Relaxed structures: I4/mmm TiAl3(001) on Fm-3m Co2MnSi(211)

5 cells of TiAl3(001) on 2 of Co2MnSi(211), with [100] along [01-1]; the film is strained by +3.3% and +1.2% in the plane and −0.9% along its normal. The learned potential PET-MAD placed the film on the substrate, for up to three pairs of terminations. DFT then relaxed up to 6 Å on each side of the interface, with the rest of the substrate held and the rest of the film rigid, and the same atoms of each slab alone.

The interface (45 Al, 44 Co, 22 Mn, 22 Si and 15 Ti atoms), relaxed in r2SCAN+rVV10:
148
Lattice="3.9407 0 0 0 19.3055 0 0 0 38.4" pbc="T T F"
Co 0 0.804 7.389
Mn 0 3.218 7.389
Co 0 5.631 7.389
Si 0 8.044 7.389
Co 0 10.457 7.389
Mn 0 12.87 7.389
Co 0 15.284 7.389
Si 0 17.697 7.389
Mn 1.97 0 8.527
Co 1.97 2.413 8.527
Si 1.97 4.826 8.527
Co 1.97 7.239 8.527
Mn 1.97 9.653 8.527
Co 1.97 12.066 8.527
Si 1.97 14.479 8.527
Co 1.97 16.892 8.527
Si 0 1.609 9.665
Co 0 4.022 9.665
Mn 0 6.435 9.665
Co 0 8.848 9.665
Si 0 11.261 9.665
Co 0 13.675 9.665
Mn 0 16.088 9.665
Co 0 18.501 9.665
Co 1.97 0.804 10.802
Mn 1.97 3.218 10.802
Co 1.97 5.631 10.802
Si 1.97 8.044 10.802
Co 1.97 10.457 10.802
Mn 1.97 12.87 10.802
Co 1.97 15.284 10.802
Si 1.97 17.697 10.802
Mn 0 0 11.94
Co 0 2.413 11.94
Si 0 4.826 11.94
Co 0 7.239 11.94
Mn 0 9.653 11.94
Co 0 12.066 11.94
Si 0 14.479 11.94
Co 0 16.892 11.94
Si 1.97 1.609 13.077
Co 1.97 4.022 13.077
Mn 1.97 6.435 13.077
Co 1.97 8.848 13.077
Si 1.97 11.261 13.077
Co 1.97 13.675 13.077
Mn 1.97 16.088 13.077
Co 1.97 18.501 13.077
Co 0 0.801 14.213
Mn 0 3.207 14.184
Co 0 5.629 14.217
Si 0 8.04 14.206
Co 0 10.459 14.22
Mn 0 12.861 14.215
Co 0 15.277 14.205
Si 0 17.699 14.209
Co 1.97 2.42 15.342
Si 1.97 4.839 15.346
Co 1.97 16.902 15.348
Mn 1.97 0.003 15.362
Co 1.97 7.236 15.362
Mn 1.97 9.66 15.366
Co 1.97 12.08 15.391
Si 1.97 14.48 15.354
Co 0 4.001 16.414
Mn 0 16.097 16.449
Si 0 1.592 16.466
Mn 0 6.425 16.501
Co 0 8.824 16.479
Si 0 11.259 16.498
Co 0 13.669 16.468
Co 0 18.498 16.49
Co 1.97 0.819 17.634
Mn 1.971 3.218 17.625
Si 1.97 8.026 17.625
Co 1.97 15.349 17.64
Co 1.97 5.632 17.71
Co 1.97 10.462 17.68
Si 1.97 17.713 17.686
Mn 1.97 12.926 17.775
Co 0.001 2.446 18.636
Si 0 4.738 18.557
Si 3.94 14.517 18.577
Mn 0 9.565 18.714
Co 3.94 16.849 18.721
Mn 3.94 19.302 18.725
Co 0 7.134 18.813
Co 0 12.007 18.773
Ti 1.969 3.649 20.292
Ti 1.969 7.634 20.331
Ti 1.969 11.181 20.309
Ti 1.969 15.22 20.328
Ti 1.969 18.813 20.397
Al 3.939 1.616 20.795
Al 3.939 5.69 20.828
Al 3.939 13.193 20.79
Al 3.94 17.067 20.975
Al 3.939 9.363 21.083
Al 1.969 1.656 22.64
Al 3.94 3.604 22.641
Al 1.969 5.531 22.659
Al 1.969 13.222 22.663
Al 3.94 15.11 22.726
Al 1.969 17.067 22.742
Al 3.939 19.021 22.732
Al 3.94 7.44 22.816
Al 1.969 9.387 22.786
Al 3.94 11.345 22.782
Ti 3.939 1.655 24.746
Al 1.969 3.578 24.785
Ti 3.939 5.499 24.763
Ti 3.939 9.381 24.802
Al 1.969 11.319 24.848
Ti 3.939 13.237 24.781
Al 1.969 15.152 24.818
Ti 3.939 17.083 24.774
Al 1.969 19.03 24.809
Al 1.969 7.432 24.855
Al 1.967 1.65 26.903
Al 3.94 3.579 26.894
Al 1.967 5.511 26.903
Al 3.94 7.44 26.894
Al 1.967 9.372 26.903
Al 3.94 11.301 26.894
Al 1.967 13.233 26.903
Al 3.94 15.162 26.894
Al 1.967 17.094 26.903
Al 3.94 19.024 26.894
Al 0.001 1.651 28.958
Ti 1.972 3.58 29.032
Al 0.001 5.512 28.958
Ti 1.972 7.441 29.032
Al 0.001 9.373 28.958
Ti 1.972 11.302 29.032
Al 0.001 13.235 28.958
Ti 1.972 15.163 29.032
Al 0.001 17.096 28.958
Ti 1.972 19.024 29.032
Al 1.972 1.651 31.03
Al 3.939 3.583 31.03
Al 1.972 5.512 31.03
Al 3.939 7.444 31.03
Al 1.972 9.373 31.03
Al 3.939 11.305 31.03
Al 1.972 13.234 31.03
Al 3.939 15.166 31.03
Al 1.972 17.095 31.03
Al 3.939 19.027 31.03

The strained slab of I4/mmm TiAl3(001) alone (45 Al and 15 Ti atoms), relaxed in r2SCAN+rVV10:
60
Lattice="3.9407 0 0 0 19.3055 0 0 0 24" pbc="T T F"
Al 3.937 1.654 6.749
Al 3.937 5.515 6.749
Al 3.937 9.376 6.749
Al 3.937 13.237 6.748
Al 3.937 17.098 6.749
Ti 1.966 3.584 6.827
Ti 1.966 7.445 6.827
Ti 1.966 11.306 6.827
Ti 1.966 15.167 6.827
Ti 1.966 19.029 6.827
Al 1.966 1.653 8.886
Al 3.936 3.584 8.891
Al 1.966 5.514 8.886
Al 3.936 7.445 8.891
Al 1.966 9.375 8.886
Al 3.936 11.306 8.891
Al 1.966 13.236 8.886
Al 3.936 15.167 8.891
Al 1.966 17.098 8.886
Al 3.936 19.028 8.891
Ti 3.936 1.653 11.033
Al 1.966 3.583 10.985
Ti 3.936 5.514 11.033
Al 1.966 7.445 10.985
Ti 3.936 9.375 11.033
Al 1.966 11.306 10.985
Ti 3.936 13.236 11.033
Al 1.966 15.167 10.985
Ti 3.936 17.097 11.033
Al 1.966 19.028 10.985
Al 1.964 1.653 13.13
Al 3.937 3.583 13.121
Al 1.964 5.514 13.13
Al 3.937 7.444 13.121
Al 1.964 9.376 13.13
Al 3.937 11.305 13.121
Al 1.964 13.237 13.13
Al 3.937 15.166 13.121
Al 1.964 17.098 13.13
Al 3.937 19.027 13.121
Al 3.938 1.655 15.185
Al 3.938 5.516 15.185
Al 3.938 9.377 15.185
Al 3.938 13.238 15.185
Al 3.938 17.099 15.185
Ti 1.969 3.583 15.26
Ti 1.969 7.444 15.26
Ti 1.969 11.305 15.26
Ti 1.969 15.166 15.26
Ti 1.969 19.028 15.26
Al 1.969 1.654 17.257
Al 3.936 3.587 17.257
Al 1.969 5.515 17.257
Al 3.936 7.448 17.257
Al 1.969 9.376 17.257
Al 3.936 11.309 17.257
Al 1.969 13.237 17.257
Al 3.936 15.17 17.257
Al 1.969 17.099 17.257
Al 3.936 19.031 17.257

The interface (45 Al, 44 Co, 22 Mn, 22 Si and 15 Ti atoms), relaxed in r2SCAN+rVV10:
148
Lattice="3.9407 0 0 0 19.3055 0 0 0 38.4" pbc="T T F"
Co 0 0.804 7.261
Mn 0 3.218 7.261
Co 0 5.631 7.261
Si 0 8.044 7.261
Co 0 10.457 7.261
Mn 0 12.87 7.261
Co 0 15.284 7.261
Si 0 17.697 7.261
Mn 1.97 0 8.398
Co 1.97 2.413 8.398
Si 1.97 4.826 8.398
Co 1.97 7.239 8.398
Mn 1.97 9.653 8.398
Co 1.97 12.066 8.398
Si 1.97 14.479 8.398
Co 1.97 16.892 8.398
Si 0 1.609 9.536
Co 0 4.022 9.536
Mn 0 6.435 9.536
Co 0 8.848 9.536
Si 0 11.261 9.536
Co 0 13.675 9.536
Mn 0 16.088 9.536
Co 0 18.501 9.536
Co 1.97 0.804 10.673
Mn 1.97 3.218 10.673
Co 1.97 5.631 10.673
Si 1.97 8.044 10.673
Co 1.97 10.457 10.673
Mn 1.97 12.87 10.673
Co 1.97 15.284 10.673
Si 1.97 17.697 10.673
Mn 0 0 11.811
Co 0 2.413 11.811
Si 0 4.826 11.811
Co 0 7.239 11.811
Mn 0 9.653 11.811
Co 0 12.066 11.811
Si 0 14.479 11.811
Co 0 16.892 11.811
Si 1.97 1.609 12.949
Co 1.97 4.022 12.949
Mn 1.97 6.435 12.949
Co 1.97 8.848 12.949
Si 1.97 11.261 12.949
Co 1.97 13.675 12.949
Mn 1.97 16.088 12.949
Co 1.97 18.501 12.949
Co 0 0.799 14.114
Mn 0 3.198 14.075
Co 0 5.624 14.072
Si 0 8.044 14.064
Co 0 10.46 14.079
Mn 0 12.864 14.065
Co 0 15.276 14.066
Si 0 17.709 14.095
Si 1.97 4.834 15.214
Co 1.97 7.252 15.204
Mn 1.97 9.662 15.206
Co 1.97 12.081 15.23
Si 1.97 14.482 15.218
Co 1.97 16.901 15.225
Mn 1.97 0.007 15.285
Co 1.97 2.417 15.254
Co 0 4.027 16.293
Mn 0 6.455 16.326
Co 0 8.844 16.321
Si 0 11.258 16.342
Co 0 13.65 16.311
Mn 0 16.077 16.307
Si 0 1.608 16.419
Co 0 18.486 16.433
Co 1.97 5.708 17.483
Si 1.97 8.066 17.519
Co 1.97 10.463 17.46
Co 1.97 15.303 17.531
Co 1.97 0.802 17.621
Mn 1.97 3.259 17.56
Mn 1.97 12.866 17.588
Si 1.97 17.673 17.567
Si 0 4.842 18.402
Si 0 14.414 18.431
Mn 0 9.577 18.538
Co 0 2.557 18.611
Co 0 12.017 18.633
Co 0 16.695 18.581
Co 0 7.174 18.653
Mn 0 19.26 18.735
Al 1.97 11.292 19.966
Al 1.97 15.568 20.131
Al 1.97 7.723 20.244
Al 1.97 3.628 20.262
Al 1.97 0.021 20.515
Al 0 5.853 20.685
Al 0 13.275 20.653
Al 0 17.495 20.733
Al 0 1.757 20.763
Al 0 9.598 20.93
Al 0 3.806 22.636
Ti 1.97 5.702 22.568
Ti 1.97 13.482 22.553
Al 0 15.387 22.568
Ti 1.97 17.305 22.623
Ti 1.97 1.899 22.672
Ti 1.97 9.593 22.671
Al 0 7.638 22.779
Al 0 11.547 22.776
Al 0 19.254 22.769
Al 0 13.497 24.744
Al 1.97 15.387 24.73
Al 0 1.892 24.778
Al 1.97 3.813 24.751
Al 0 5.708 24.764
Al 1.97 7.648 24.769
Al 0 9.594 24.781
Al 1.97 11.547 24.763
Al 0 17.298 24.764
Al 1.97 19.249 24.773
Ti 0 3.806 26.845
Ti 0 7.667 26.845
Ti 0 11.529 26.845
Ti 0 15.39 26.845
Ti 0 19.251 26.845
Al 1.97 1.876 26.909
Al 1.97 5.737 26.909
Al 1.97 9.598 26.909
Al 1.97 13.46 26.909
Al 1.97 17.321 26.909
Al 0 1.876 29.031
Al 1.97 3.807 29.039
Al 0 5.738 29.031
Al 1.97 7.668 29.039
Al 0 9.599 29.031
Al 1.97 11.529 29.039
Al 0 13.46 29.031
Al 1.97 15.39 29.039
Al 0 17.321 29.031
Al 1.97 19.251 29.039
Ti 1.97 1.872 31.062
Ti 1.97 5.733 31.062
Ti 1.97 9.594 31.062
Ti 1.97 13.455 31.062
Ti 1.97 17.317 31.062
Al 0 3.803 31.161
Al 0 7.664 31.161
Al 0 11.525 31.161
Al 0 15.386 31.161
Al 0 19.247 31.161

The strained slab of I4/mmm TiAl3(001) alone (45 Al and 15 Ti atoms), relaxed in r2SCAN+rVV10:
60
Lattice="3.9407 0 0 0 19.3055 0 0 0 24" pbc="T T F"
Al 1.97 0.046 6.751
Al 3.94 1.976 6.752
Al 1.97 3.907 6.752
Al 3.94 5.838 6.753
Al 1.97 7.768 6.751
Al 3.94 9.699 6.752
Al 1.97 11.63 6.752
Al 3.94 13.561 6.753
Al 1.97 15.491 6.751
Al 3.94 17.421 6.752
Ti 1.969 1.977 8.714
Ti 1.969 5.838 8.714
Ti 1.969 9.699 8.714
Ti 1.969 13.56 8.715
Ti 1.969 17.421 8.715
Al 3.939 0.046 8.83
Al 3.939 3.908 8.83
Al 3.939 7.769 8.83
Al 3.939 11.63 8.83
Al 3.939 15.491 8.83
Al 1.968 0.047 10.857
Al 3.939 1.978 10.86
Al 1.968 3.908 10.857
Al 3.939 5.839 10.861
Al 1.968 7.769 10.857
Al 3.939 9.7 10.86
Al 1.968 11.63 10.857
Al 3.939 13.561 10.86
Al 1.968 15.491 10.857
Al 3.939 17.422 10.86
Ti 3.938 0.047 12.944
Ti 3.938 3.908 12.944
Ti 3.938 7.77 12.944
Ti 3.938 11.631 12.944
Ti 3.938 15.492 12.944
Al 1.967 1.978 13.008
Al 1.967 5.84 13.008
Al 1.967 9.701 13.008
Al 1.967 13.562 13.008
Al 1.967 17.423 13.008
Al 1.967 0.048 15.137
Al 3.937 1.979 15.129
Al 1.967 3.909 15.137
Al 3.937 5.84 15.129
Al 1.967 7.77 15.137
Al 3.937 9.701 15.129
Al 1.967 11.631 15.137
Al 3.937 13.562 15.129
Al 1.967 15.492 15.137
Al 3.937 17.423 15.129
Ti 1.967 1.974 17.161
Ti 1.967 5.835 17.161
Ti 1.967 9.696 17.161
Ti 1.967 13.557 17.161
Ti 1.967 17.419 17.161
Al 3.938 0.044 17.26
Al 3.938 3.905 17.26
Al 3.938 7.766 17.26
Al 3.938 11.627 17.26
Al 3.938 15.489 17.26
